Hexagonal Mg5Si2Se from first principles

Mg5Si2Se was derived from Mg5C2Se (P-62m; itself a randomly generated crystal) by replacing C by Si.

Method
Structure relaxed by PBEsol in the program VASP. Relaxed separately: the machine-learned potential SevenNet-l3i5.

Computing times, on virtual CPUs of a shared server
Method | k-points | One run
PBEsol (VASP) | 7×7×9 | 2.4 min on 1 CPU
SCAN (VASP) | 7×7×9 | 7.2 min on 1 CPU
HSE06+D3(BJ) (VASP) | 4×4×5 | 8.1 min on 4 CPUs
SevenNet-l3i5 | n/a | under 1 s on 1 CPU
One run is the wall time to compute the 8-atom cell from scratch, at fixed geometry with those k-points, plus any analysis of its bands, orbitals and charges, which differs between methods.

A machine-learned potential finds that this structure, once disturbed, distorts and gains at least 364 meV per atom. The density of states is a broadened average over interpolated bands, and can be 20% or more from the value at the Fermi level itself.

Structure
Hexagonal, P-62m (No. 189), with a = 7.009 Å, c = 4.842 Å
Si 2d (1/3, 2/3, 1/2)
Mg 3g (0, 0.2630, 1/2), 2c (1/3, 2/3, 0)
Se 1a (0, 0, 0)

Properties
Property | Method and value
Formation energy (eV/atom) | PBEsol gives 0.061, SevenNet-l3i5 gives 0.034
Volume per atom (Å³) | PBEsol gives 25.75, SevenNet-l3i5 gives 26.33
Density of states at E_F (states/eV per atom) | PBEsol gives 0.32

It has no band gap in PBEsol, and the states at the Fermi level are mainly Si p and Mg p.

Stability
At 0 K, SevenNet-l3i5 finds it unstable, with imaginary vibration at the zone centre (down to 121i cm⁻¹). In PBEsol it is unstable against its elements.